Relaxed crystal structures

V2RuB2 (Cmmm), relaxed in r2SCAN:
{"group": "Cmmm", "cell": {"a": 2.959, "b": 11.131, "c": 3.011}, "sites": [["V", "4i", 0, 0.1449, 0], ["Ru", "2c", 0.5, 0, 0.5], ["B", "4j", 0, 0.2932, 0.5]]}

Nb2RuB2 (P4/mnc), relaxed in r2SCAN:
{"group": "P4/mnc", "cell": {"a": 5.899, "c": 6.811}, "sites": [["Nb", "8h", 0.187, 0.6667, 0], ["Ru", "4e", 0, 0, 0.2208], ["B", "8g", 0.388, 0.888, 0.25]]}

Zr2PbB2 (P-6m2), relaxed in r2SCAN:
{"group": "P-6m2", "cell": {"a": 3.276, "c": 8.374}, "sites": [["Zr", "2h", "1/3", "2/3", 0.3013], ["Pb", "1a", 0, 0, 0], ["B", "1b", 0, 0, 0.5], ["B", "1f", "2/3", "1/3", 0.5]]}

Y2PbB2 (P-6m2), relaxed in r2SCAN:
{"group": "P-6m2", "cell": {"a": 3.412, "c": 9.077}, "sites": [["Y", "2h", "1/3", "2/3", 0.2984], ["Pb", "1a", 0, 0, 0], ["B", "1b", 0, 0, 0.5], ["B", "1f", "2/3", "1/3", 0.5]]}

Zr2B2Bi (P-6m2), relaxed in r2SCAN:
{"group": "P-6m2", "cell": {"a": 3.323, "c": 8.195}, "sites": [["Zr", "2h", "1/3", "2/3", 0.299], ["Bi", "1a", 0, 0, 0], ["B", "1b", 0, 0, 0.5], ["B", "1f", "2/3", "1/3", 0.5]]}

W2OsB2 (P4/mnc), relaxed in r2SCAN:
{"group": "P4/mnc", "cell": {"a": 5.86, "c": 6.513}, "sites": [["W", "8h", 0.1926, 0.6545, 0], ["Os", "4e", 0, 0, 0.2106], ["B", "8g", 0.3862, 0.8862, 0.25]]}

Ta2NiB2 (Immm), relaxed in r2SCAN:
{"group": "Immm", "cell": {"a": 7.26, "b": 4.664, "c": 3.246}, "sites": [["Ta", "4f", 0.2058, 0.5, 0], ["Ni", "2a", 0, 0, 0], ["B", "4h", 0, 0.3015, 0.5]]}

Hf2OsB2 (P4/mbm), relaxed in r2SCAN:
{"group": "P4/mbm", "cell": {"a": 6.122, "c": 3.407}, "sites": [["Hf", "4g", 0.1788, 0.6788, 0], ["Os", "2b", 0, 0, 0.5], ["B", "4h", 0.3912, 0.8912, 0.5]]}

W2ReB2 (P4/mnc), relaxed in r2SCAN:
{"group": "P4/mnc", "cell": {"a": 5.922, "c": 6.439}, "sites": [["W", "8h", 0.1829, 0.6593, 0], ["Re", "4e", 0, 0, 0.2197], ["B", "8g", 0.3826, 0.8826, 0.25]]}

WMo2B2 (P4/mbm), relaxed in r2SCAN:
{"group": "P4/mbm", "cell": {"a": 6.027, "c": 3.142}, "sites": [["W", "2a", 0, 0, 0], ["Mo", "4h", 0.1716, 0.6716, 0.5], ["B", "4g", 0.3854, 0.8854, 0]]}
